Relaxed point defects in CdS (Fm-3m)

Each is one defect in a periodic cell, named by the atoms that it adds and removes. Nearby atoms may have rearranged, and its site needn't be the most stable one. Unless it was free, the lattice is the bulk crystal's, which may come from another functional.

One interstitial N atom (Cd32NS32, net moment 1 μB), relaxed in r2SCAN with the lattice free:
65
Lattice="0.0415 -0.0415 -10.9402 10.9402 -0.0415 -0.0415 0.0415 -10.9402 -0.0415" pbc="T T T"
Cd 5.512 -10.967 -10.976
S 8.238 -10.983 -10.992
Cd 10.975 -10.969 -10.978
S 5.512 -8.24 -10.979
Cd 8.248 -8.243 -10.984
S 10.989 -8.233 -10.992
S 8.245 -5.507 -10.979
Cd 10.973 -5.506 -10.976
S 2.775 -10.895 -10.904
Cd 2.781 -8.21 -10.946
Cd 8.216 -2.775 -10.946
S 10.901 -2.77 -10.904
Cd 2.701 -2.696 -10.942
Cd 8.248 -10.975 -8.251
S 8.262 -8.257 -8.265
Cd 10.981 -8.243 -8.251
Cd 2.78 -5.513 -8.258
S 5.522 -5.517 -8.261
S 2.765 -2.759 -8.271
Cd 5.518 -2.774 -8.258
S 5.512 -10.97 -8.248
S 10.989 -10.983 -8.241
Cd 2.781 -10.937 -8.219
S 2.768 -8.225 -8.233
Cd 5.521 -8.241 -8.25
Cd 8.247 -5.516 -8.25
S 10.976 -5.507 -8.248
S 8.23 -2.763 -8.233
Cd 10.943 -2.775 -8.219
Cd 2.759 -2.753 -5.698
S 2.785 -5.557 -5.565
S 5.562 -2.779 -5.565
S 8.245 -10.97 -5.515
Cd 10.973 -10.967 -5.515
S 5.522 -8.252 -5.525
Cd 2.78 -8.249 -5.521
Cd 8.247 -8.241 -5.524
S 10.976 -8.24 -5.515
Cd 0.049 -5.466 -5.474
Cd 5.515 -5.51 -5.518
S 8.258 -5.517 -5.525
Cd 8.255 -2.774 -5.521
Cd 5.471 -0.044 -5.474
S 0.046 -2.728 -5.422
S 2.734 -0.04 -5.422
S 3.158 -3.152 -3.161
Cd 8.216 -10.937 -2.784
S 10.901 -10.895 -2.778
S 2.765 -8.263 -2.768
Cd 5.518 -8.249 -2.783
S 8.23 -8.225 -2.771
Cd 10.943 -8.21 -2.784
Cd 2.759 -5.69 -2.762
S 5.562 -5.557 -2.788
Cd 8.255 -5.513 -2.783
Cd 5.695 -2.753 -2.762
S 8.268 -2.759 -2.768
Cd 2.702 -10.934 -2.704
S 0.046 -5.413 -2.737
Cd 10.939 -2.696 -2.704
S 5.419 -0.04 -2.737
N 2.23 -2.224 -2.233
Cd 5.471 -5.466 -0.052
S 2.734 -5.413 -0.049
S 5.419 -2.728 -0.049
